Relaxed structures from a DFT study of the etch step *AlCl + *O + HF(g) + HF(g) → *AlCl-F + *O-H + HF(g) (HF splitting its H-F bond over AlCl and O, with a second HF as the proton's relay) on chlorinated α-Al2O3(0001), with 5.1 terminal Cl and 5.1 bridging OH per nm²

They can include metastable forms, forms that only their symmetry keeps from distorting, and reference structures, such as a clean host or a free molecule. Many lattices were held, and may come from another functional. Learned potentials proposed many of the starting structures, and made any amorphous part.

A slab (56 Al, 14 Cl, 2 F, 16 H and 84 O atoms), relaxed in r2SCAN+rVV10 with the first 49 atoms held:
172
Lattice="12.5758 0 0 -6.2879 10.891 0 0 0 27.5" pbc="T T F"
Cl 7.958 1.451 6
Cl 3.473 2.996 6
Cl -1.035 4.543 6
Cl 7.07 6.114 6
Cl 2.557 7.667 6
Cl -1.926 9.218 6
Cl 6.163 10.778 6
H 1.761 1.189 7.833
H 9.84 2.75 7.829
H 5.354 4.301 7.833
H 0.86 5.86 7.831
H -3.632 7.416 7.831
H 4.453 8.972 7.831
H -0.038 10.528 7.832
Al 7.937 1.525 8.087
Al 3.446 3.079 8.087
Al -1.046 4.635 8.087
Al 7.04 6.192 8.087
Al 2.547 7.748 8.087
Al -1.944 9.303 8.087
Al 6.141 10.86 8.087
O 1.212 1.088 8.631
O 9.296 2.645 8.631
O 4.805 4.2 8.631
O 0.312 5.756 8.629
O -4.177 7.312 8.631
O 3.905 8.868 8.629
O -0.585 10.424 8.63
O 10.987 0.624 8.8
O 3.785 1.535 8.829
O 6.496 2.179 8.801
O -0.706 3.09 8.828
O 2.005 3.735 8.8
O 7.377 4.646 8.828
O -2.487 5.291 8.801
O 2.886 6.202 8.827
O 5.598 6.847 8.8
O -1.605 7.758 8.828
O 1.106 8.403 8.801
O 6.479 9.314 8.828
O -3.385 9.959 8.801
O 1.988 10.87 8.827
Al 5.338 1.126 9.641
Al 0.847 2.682 9.64
Al 8.931 4.238 9.641
Al 4.44 5.794 9.639
Al -0.051 7.349 9.64
Al -4.543 8.906 9.64
Al 3.542 10.462 9.64
Al 2.733 0.52 9.984
Al 10.819 2.077 9.984
Al 6.326 3.632 9.982
Al 1.835 5.187 9.983
Al -2.656 6.743 9.985
Al 5.431 8.298 9.984
Al 0.937 9.855 9.981
O 4.306 0.079 10.876
O 6.744 0.545 10.903
O 9.61 0.963 10.919
O -0.185 1.636 10.881
O 2.252 2.102 10.91
O 5.116 2.52 10.919
O 7.902 3.193 10.875
O 10.341 3.661 10.913
O 0.626 4.074 10.923
O 3.41 4.747 10.876
O 5.848 5.214 10.911
O 8.714 5.632 10.925
O -1.083 6.303 10.879
O 1.355 6.77 10.907
O 4.222 7.188 10.92
O 7.005 7.856 10.883
O -3.137 8.325 10.911
O -0.271 8.742 10.921
O 2.513 9.414 10.876
O 4.95 9.882 10.91
O -4.763 10.299 10.921
Al 12.563 0.003 11.735
Al 8.068 1.561 11.724
Al 3.577 3.116 11.733
Al -0.911 4.675 11.741
Al 7.175 6.223 11.742
Al 2.681 7.782 11.731
Al -1.811 9.338 11.733
Al 5.403 1.03 12.233
Al 0.911 2.587 12.241
Al 9.004 4.143 12.242
Al 4.512 5.698 12.238
Al 0.015 7.255 12.24
Al -4.472 8.802 12.244
Al 3.611 10.366 12.237
O 8.357 0.065 13.049
O 6.729 2.04 13.048
O 2.972 6.295 13.046
O 11.223 0.488 13.067
O 1.084 0.955 13.1
O 3.865 1.628 13.051
O 9.174 2.507 13.087
O -0.628 3.182 13.068
O 2.24 3.6 13.064
O 4.681 4.066 13.097
O 7.467 4.743 13.056
O -2.254 5.155 13.084
O 0.188 5.617 13.088
O 5.838 6.711 13.065
O 8.28 7.173 13.119
O -1.526 7.85 13.053
O 1.345 8.269 13.064
O 3.783 8.735 13.097
O 6.564 9.404 13.055
O -3.153 9.824 13.065
O -0.714 10.293 13.089
Al 2.658 0.516 13.995
Al 10.738 2.072 14.003
Al 6.258 3.622 13.989
Al 1.76 5.181 13.986
Al -2.718 6.737 14.034
Al 5.356 8.292 13.993
Al 0.857 9.851 13.992
Al 8.134 1.461 14.31
Al 3.649 3.021 14.328
Al -0.847 4.583 14.341
Al 7.249 6.13 14.342
Al 2.756 7.69 14.325
Al -1.75 9.249 14.321
Al -6.237 10.801 14.329
O 9.68 1.056 15.144
O 4.305 7.275 15.147
O -0.198 8.845 15.13
O 6.982 0.417 15.173
O 2.488 1.971 15.174
O 5.2 2.607 15.151
O -2.016 3.533 15.207
O 0.708 4.166 15.154
O 6.084 5.079 15.176
O 8.794 5.72 15.206
O 1.6 6.63 15.158
O -2.9 8.203 15.188
O 5.181 9.748 15.176
O -4.686 10.391 15.155
O 7.756 3.06 15.266
O 3.28 4.612 15.342
O -1.187 6.203 15.319
O 6.87 7.725 15.348
O -2.117 10.842 15.33
O -0.32 1.502 15.35
O 2.385 9.271 15.366
Al 5.534 1.058 15.885
Al 1.044 2.619 15.887
Al 9.102 4.157 15.918
Al 4.638 5.728 15.883
Al 0.174 7.313 15.869
Al -4.35 8.845 15.892
Al 3.736 10.403 15.883
H 7.223 2.955 16.077
H 2.725 4.513 16.136
H 6.318 7.621 16.145
H -2.657 10.738 16.135
H 11.725 1.373 16.159
H -1.622 5.984 16.171
H 1.857 9.127 16.178
F -1.396 5.003 17.515
Cl 8.404 3.893 17.945
Cl 0.418 7.615 17.93
Cl 5.448 1.076 17.972
Cl 1.043 2.656 17.979
Cl 4.607 5.809 17.971
Cl -4.385 8.877 17.983
Cl 3.783 10.562 17.969
H -1.491 4.882 18.469
H 9.803 4.093 19.537
F -1.946 4.443 19.833

A slab (56 Al, 14 Cl, 1 F, 15 H and 84 O atoms), relaxed in r2SCAN+rVV10 with the first 49 atoms held:
170
Lattice="12.5758 0 0 -6.2879 10.891 0 0 0 27.5" pbc="T T F"
Cl 7.958 1.451 6
Cl 3.473 2.996 6
Cl -1.035 4.543 6
Cl 7.07 6.114 6
Cl 2.557 7.667 6
Cl -1.926 9.218 6
Cl 6.163 10.778 6
H 1.761 1.189 7.833
H 9.84 2.75 7.829
H 5.354 4.301 7.833
H 0.86 5.86 7.831
H -3.632 7.416 7.831
H 4.453 8.972 7.831
H -0.038 10.528 7.832
Al 7.937 1.525 8.087
Al 3.446 3.079 8.087
Al -1.046 4.635 8.087
Al 7.04 6.192 8.087
Al 2.547 7.748 8.087
Al -1.944 9.303 8.087
Al 6.141 10.86 8.087
O 1.212 1.088 8.631
O 9.296 2.645 8.631
O 4.805 4.2 8.631
O 0.312 5.756 8.629
O -4.177 7.312 8.631
O 3.905 8.868 8.629
O -0.585 10.424 8.63
O 10.987 0.624 8.8
O 3.785 1.535 8.829
O 6.496 2.179 8.801
O -0.706 3.09 8.828
O 2.005 3.735 8.8
O 7.377 4.646 8.828
O -2.487 5.291 8.801
O 2.886 6.202 8.827
O 5.598 6.847 8.8
O -1.605 7.758 8.828
O 1.106 8.403 8.801
O 6.479 9.314 8.828
O -3.385 9.959 8.801
O 1.988 10.87 8.827
Al 5.338 1.126 9.641
Al 0.847 2.682 9.64
Al 8.931 4.238 9.641
Al 4.44 5.794 9.639
Al -0.051 7.349 9.64
Al -4.543 8.906 9.64
Al 3.542 10.462 9.64
Al 2.733 0.522 9.985
Al 10.818 2.077 9.984
Al 6.326 3.629 9.984
Al 1.837 5.186 9.984
Al -2.655 6.744 9.982
Al 5.427 8.3 9.984
Al 0.937 9.857 9.982
O 4.305 0.081 10.877
O 6.743 0.547 10.905
O 9.607 0.962 10.916
O -0.185 1.637 10.877
O 2.253 2.103 10.91
O 5.116 2.521 10.919
O 7.898 3.198 10.881
O 10.338 3.666 10.912
O 0.628 4.074 10.918
O 3.413 4.746 10.879
O 5.849 5.211 10.912
O 8.712 5.634 10.923
O -1.087 6.302 10.881
O 1.354 6.771 10.904
O 4.221 7.187 10.918
O 7.006 7.857 10.883
O -3.138 8.324 10.916
O -0.273 8.743 10.918
O 2.51 9.416 10.874
O 4.948 9.881 10.908
O -4.763 10.297 10.921
Al 12.561 0.006 11.73
Al 8.068 1.559 11.737
Al 3.581 3.112 11.742
Al -0.908 4.67 11.738
Al 7.174 6.221 11.721
Al 2.681 7.785 11.731
Al -1.808 9.346 11.732
Al 5.408 1.037 12.241
Al 0.913 2.59 12.24
Al 8.995 4.133 12.247
Al 4.502 5.689 12.241
Al 0.022 7.256 12.234
Al -4.474 8.805 12.244
Al 3.601 10.372 12.237
O 2.965 6.295 13.045
O -1.521 7.86 13.043
O 8.351 0.071 13.056
O 11.223 0.488 13.059
O 1.084 0.958 13.094
O 3.867 1.633 13.053
O 6.727 2.046 13.056
O 9.177 2.496 13.068
O -0.634 3.188 13.05
O 2.241 3.605 13.062
O 4.69 4.066 13.11
O 7.476 4.761 13.08
O -2.287 5.156 13.101
O 0.177 5.614 13.074
O 5.829 6.723 13.052
O 8.282 7.163 13.133
O 1.338 8.272 13.061
O 3.77 8.739 13.089
O 6.563 9.404 13.054
O -3.157 9.821 13.07
O -0.716 10.294 13.093
Al 2.661 0.528 13.999
Al 10.731 2.07 13.992
Al 6.278 3.616 14.041
Al 1.748 5.182 13.986
Al -2.675 6.751 13.975
Al 5.332 8.31 13.984
Al 0.854 9.858 14.008
Al 8.135 1.486 14.331
Al 3.657 3.031 14.341
Al -0.856 4.576 14.341
Al 7.166 6.149 14.295
Al 2.732 7.69 14.324
Al -1.756 9.255 14.328
Al 6.33 10.812 14.322
O 9.685 1.046 15.144
O 0.702 4.164 15.145
O 4.291 7.285 15.136
O -0.213 8.833 15.139
O 6.978 0.429 15.189
O 2.487 1.98 15.172
O 5.198 2.609 15.176
O 7.794 3.11 15.231
O -2.008 3.499 15.182
O 6.053 5.102 15.179
O 1.574 6.633 15.153
O -2.931 8.174 15.172
O 5.178 9.751 15.166
O -4.696 10.413 15.155
O -0.316 1.499 15.341
O 8.706 5.709 15.319
O -1.227 6.169 15.296
O 6.867 7.727 15.341
O -2.127 10.842 15.308
O 3.269 4.619 15.357
O 2.366 9.274 15.352
Al 5.531 1.063 15.914
Al 1.04 2.62 15.887
Al 4.614 5.747 15.901
Al 0.117 7.274 15.867
Al -4.367 8.879 15.875
Al 3.729 10.394 15.889
H 11.718 1.38 16.142
H 7.35 2.963 16.098
H 2.709 4.511 16.147
H 8.79 6.286 16.099
H 6.301 7.641 16.132
H -2.623 10.751 16.144
Al 9.268 4.038 16.218
H -1.675 5.838 16.185
H 1.839 9.132 16.162
F -2.367 5.194 17.172
Cl 0.257 7.438 17.943
Cl 5.228 0.909 17.975
Cl 1.02 2.685 17.971
Cl 8.347 3.159 17.953
Cl 4.624 5.88 17.98
Cl -4.386 8.761 17.957
Cl 3.784 10.446 17.971

A slab (56 Al, 14 Cl, 1 F, 15 H and 84 O atoms), relaxed in r2SCAN+rVV10 with the first 49 atoms held:
170
Lattice="12.5758 0 0 -6.2879 10.891 0 0 0 27.5" pbc="T T F"
Cl 7.958 1.451 6
Cl 3.473 2.996 6
Cl -1.035 4.543 6
Cl 7.07 6.114 6
Cl 2.557 7.667 6
Cl -1.926 9.218 6
Cl 6.163 10.778 6
H 1.761 1.189 7.833
H 9.84 2.75 7.829
H 5.354 4.301 7.833
H 0.86 5.86 7.831
H -3.632 7.416 7.831
H 4.453 8.972 7.831
H -0.038 10.528 7.832
Al 7.937 1.525 8.087
Al 3.446 3.079 8.087
Al -1.046 4.635 8.087
Al 7.04 6.192 8.087
Al 2.547 7.748 8.087
Al -1.944 9.303 8.087
Al 6.141 10.86 8.087
O 1.212 1.088 8.631
O 9.296 2.645 8.631
O 4.805 4.2 8.631
O 0.312 5.756 8.629
O -4.177 7.312 8.631
O 3.905 8.868 8.629
O -0.585 10.424 8.63
O 10.987 0.624 8.8
O 3.785 1.535 8.829
O 6.496 2.179 8.801
O -0.706 3.09 8.828
O 2.005 3.735 8.8
O 7.377 4.646 8.828
O -2.487 5.291 8.801
O 2.886 6.202 8.827
O 5.598 6.847 8.8
O -1.605 7.758 8.828
O 1.106 8.403 8.801
O 6.479 9.314 8.828
O -3.385 9.959 8.801
O 1.988 10.87 8.827
Al 5.338 1.126 9.641
Al 0.847 2.682 9.64
Al 8.931 4.238 9.641
Al 4.44 5.794 9.639
Al -0.051 7.349 9.64
Al -4.543 8.906 9.64
Al 3.542 10.462 9.64
Al 2.736 0.521 9.984
Al 10.816 2.077 9.982
Al 6.327 3.632 9.987
Al 1.837 5.188 9.985
Al -2.659 6.747 9.983
Al 5.429 8.296 9.981
Al 0.935 9.857 9.983
O 4.309 0.082 10.877
O 6.746 0.547 10.906
O 9.608 0.965 10.92
O -0.188 1.639 10.885
O 2.251 2.104 10.91
O 5.118 2.521 10.92
O 7.906 3.192 10.878
O 10.343 3.662 10.917
O 0.62 4.068 10.929
O 3.407 4.745 10.879
O 5.844 5.216 10.904
O 8.719 5.632 10.925
O -1.09 6.305 10.882
O 1.35 6.77 10.907
O 4.217 7.188 10.916
O 7.006 7.857 10.873
O -3.135 8.328 10.906
O -0.273 8.742 10.922
O 2.509 9.415 10.877
O 4.945 9.878 10.901
O -4.761 10.301 10.915
Al 8.068 1.559 11.736
Al 3.581 3.115 11.739
Al -0.917 4.68 11.727
Al 7.174 6.226 11.733
Al 2.679 7.778 11.735
Al -1.811 9.342 11.736
Al 6.277 10.885 11.718
Al 5.411 1.038 12.24
Al 0.911 2.585 12.245
Al 8.991 4.151 12.25
Al 4.51 5.695 12.24
Al 0.012 7.266 12.244
Al -4.465 8.802 12.24
Al 3.598 10.355 12.229
O 11.229 0.47 13.039
O 7.449 4.758 13.035
O 2.967 6.296 13.046
O 6.566 9.405 13.039
O 8.364 0.084 13.061
O 1.092 0.956 13.097
O 3.869 1.634 13.053
O 6.738 2.05 13.054
O 9.198 2.522 13.095
O -0.645 3.171 13.105
O 2.233 3.599 13.07
O 4.684 4.066 13.102
O -2.259 5.129 13.122
O 0.191 5.611 13.07
O 5.827 6.724 13.052
O 8.28 7.183 13.102
O -1.529 7.848 13.061
O 1.342 8.278 13.065
O 3.775 8.736 13.094
O -3.149 9.828 13.057
O -0.706 10.298 13.092
Al 10.741 2.001 13.938
Al 2.675 0.514 14.001
Al 6.281 3.634 14.028
Al 1.763 5.183 13.991
Al 5.347 8.296 13.991
Al 0.862 9.872 14.009
Al -2.733 6.746 14.068
Al 8.135 1.514 14.34
Al 3.665 3.028 14.332
Al -0.844 4.637 14.312
Al 7.216 6.151 14.312
Al 2.737 7.694 14.329
Al -1.741 9.254 14.325
Al -6.215 10.785 14.305
O 9.699 1.071 15.134
O 4.289 7.289 15.15
O -0.192 8.85 15.142
O 6.992 0.444 15.196
O 2.506 1.978 15.188
O 5.204 2.62 15.166
O 7.795 3.126 15.237
O 0.676 4.156 15.155
O 6.059 5.11 15.169
O 8.728 5.763 15.171
O 1.574 6.633 15.151
O -2.902 8.226 15.195
O 5.178 9.764 15.152
O -4.682 10.4 15.154
O -0.32 1.491 15.325
O -2.035 3.553 15.34
O 3.259 4.623 15.328
O -1.209 6.179 15.32
O 6.847 7.755 15.316
O -2.111 10.855 15.3
O 2.38 9.285 15.37
Al 5.536 1.077 15.91
Al 1.055 2.607 15.867
Al 4.62 5.743 15.891
Al 0.127 7.292 15.873
Al -4.36 8.85 15.897
Al 3.739 10.412 15.878
H 7.331 2.998 16.101
H -1.554 3.298 16.147
H 2.728 4.535 16.14
H 6.308 7.653 16.121
H -2.61 10.737 16.129
H 11.846 1.221 16.171
Al 9.004 4.412 16.232
H -1.68 5.866 16.207
H 1.835 9.144 16.169
F -2.313 5.173 17.201
Cl 0.749 2.658 17.937
Cl 7.9 3.73 17.95
Cl 0.332 7.475 17.944
Cl 5.247 0.954 17.975
Cl 4.491 5.773 17.972
Cl -4.511 8.873 17.976
Cl 3.886 10.596 17.952

A slab (56 Al, 14 Cl, 1 F, 15 H and 84 O atoms), relaxed in r2SCAN+rVV10 with the first 49 atoms held:
170
Lattice="12.5758 0 0 -6.2879 10.891 0 0 0 27.5" pbc="T T F"
Cl 7.958 1.451 6
Cl 3.473 2.996 6
Cl -1.035 4.543 6
Cl 7.07 6.114 6
Cl 2.557 7.667 6
Cl -1.926 9.218 6
Cl 6.163 10.778 6
H 1.761 1.189 7.833
H 9.84 2.75 7.829
H 5.354 4.301 7.833
H 0.86 5.86 7.831
H -3.632 7.416 7.831
H 4.453 8.972 7.831
H -0.038 10.528 7.832
Al 7.937 1.525 8.087
Al 3.446 3.079 8.087
Al -1.046 4.635 8.087
Al 7.04 6.192 8.087
Al 2.547 7.748 8.087
Al -1.944 9.303 8.087
Al 6.141 10.86 8.087
O 1.212 1.088 8.631
O 9.296 2.645 8.631
O 4.805 4.2 8.631
O 0.312 5.756 8.629
O -4.177 7.312 8.631
O 3.905 8.868 8.629
O -0.585 10.424 8.63
O 10.987 0.624 8.8
O 3.785 1.535 8.829
O 6.496 2.179 8.801
O -0.706 3.09 8.828
O 2.005 3.735 8.8
O 7.377 4.646 8.828
O -2.487 5.291 8.801
O 2.886 6.202 8.827
O 5.598 6.847 8.8
O -1.605 7.758 8.828
O 1.106 8.403 8.801
O 6.479 9.314 8.828
O -3.385 9.959 8.801
O 1.988 10.87 8.827
Al 5.338 1.126 9.641
Al 0.847 2.682 9.64
Al 8.931 4.238 9.641
Al 4.44 5.794 9.639
Al -0.051 7.349 9.64
Al -4.543 8.906 9.64
Al 3.542 10.462 9.64
Al 2.736 0.521 9.985
Al 10.816 2.077 9.982
Al 6.327 3.632 9.987
Al 1.837 5.187 9.986
Al -2.658 6.747 9.983
Al 5.429 8.296 9.981
Al 0.935 9.857 9.983
O 4.309 0.082 10.877
O 6.746 0.547 10.906
O 9.608 0.965 10.92
O -0.188 1.639 10.885
O 2.252 2.105 10.911
O 5.118 2.52 10.921
O 7.906 3.192 10.878
O 10.343 3.662 10.917
O 0.62 4.068 10.93
O 3.407 4.745 10.879
O 5.844 5.216 10.904
O 8.72 5.632 10.925
O -1.09 6.305 10.883
O 1.35 6.769 10.907
O 4.217 7.188 10.916
O 7.006 7.857 10.873
O -3.135 8.328 10.906
O -0.274 8.742 10.922
O 2.508 9.415 10.877
O 4.945 9.877 10.9
O -4.761 10.301 10.915
Al 8.068 1.559 11.737
Al 3.581 3.115 11.741
Al -0.917 4.68 11.728
Al 7.174 6.226 11.733
Al 2.678 7.778 11.733
Al -1.811 9.343 11.736
Al 6.276 10.885 11.716
Al 5.411 1.038 12.241
Al 0.912 2.585 12.244
Al 4.51 5.695 12.241
Al 0.011 7.265 12.244
Al -4.465 8.802 12.24
Al 3.597 10.355 12.228
Al 8.992 4.15 12.25
O 11.228 0.468 13.037
O 7.45 4.758 13.034
O 2.967 6.296 13.044
O 6.565 9.404 13.039
O 8.364 0.084 13.062
O 1.093 0.956 13.095
O 3.869 1.635 13.055
O 6.738 2.05 13.055
O 9.199 2.522 13.096
O -0.644 3.172 13.106
O 2.233 3.599 13.074
O 4.683 4.067 13.103
O -2.259 5.128 13.122
O 0.191 5.611 13.071
O 5.827 6.724 13.052
O 8.28 7.183 13.102
O -1.529 7.848 13.062
O 1.341 8.277 13.064
O 3.774 8.735 13.092
O -3.149 9.828 13.058
O -0.705 10.298 13.093
Al 10.744 1.999 13.939
Al 2.675 0.515 14.002
Al 6.282 3.634 14.029
Al 1.763 5.184 13.99
Al 5.345 8.296 13.99
Al 0.862 9.872 14.01
Al -2.733 6.746 14.068
Al 8.137 1.514 14.342
Al 3.665 3.03 14.336
Al -0.844 4.637 14.314
Al 7.217 6.152 14.312
Al 2.736 7.695 14.326
Al -1.741 9.254 14.326
Al -6.216 10.783 14.301
O 9.7 1.071 15.137
O 4.287 7.29 15.145
O -0.192 8.85 15.144
O 6.992 0.444 15.197
O 2.506 1.979 15.193
O 5.204 2.621 15.167
O 7.796 3.127 15.238
O 0.678 4.158 15.159
O 6.06 5.11 15.167
O 8.728 5.763 15.171
O 1.574 6.633 15.15
O -2.903 8.226 15.196
O 5.177 9.765 15.152
O -4.683 10.401 15.153
O -0.324 1.491 15.308
O -2.033 3.554 15.345
O 3.263 4.626 15.336
O -1.21 6.18 15.32
O 6.847 7.755 15.319
O -2.111 10.855 15.302
O 2.378 9.285 15.363
Al 5.537 1.078 15.912
Al 1.049 2.604 15.864
Al 4.624 5.748 15.892
Al 0.127 7.292 15.874
Al -4.36 8.852 15.897
Al 3.736 10.409 15.878
H 7.333 2.998 16.102
H 2.719 4.543 16.139
H 6.309 7.65 16.126
H -2.608 10.734 16.133
H 11.842 1.23 16.156
H -1.551 3.301 16.153
Al 9.007 4.413 16.234
H -1.681 5.87 16.208
H 1.838 9.144 16.166
F -2.315 5.181 17.202
Cl 0.682 2.614 17.927
Cl 0.327 7.466 17.945
Cl 5.248 0.955 17.976
Cl 7.909 3.722 17.952
Cl 4.536 5.82 17.974
Cl -4.507 8.891 17.977
Cl 3.851 10.567 17.955
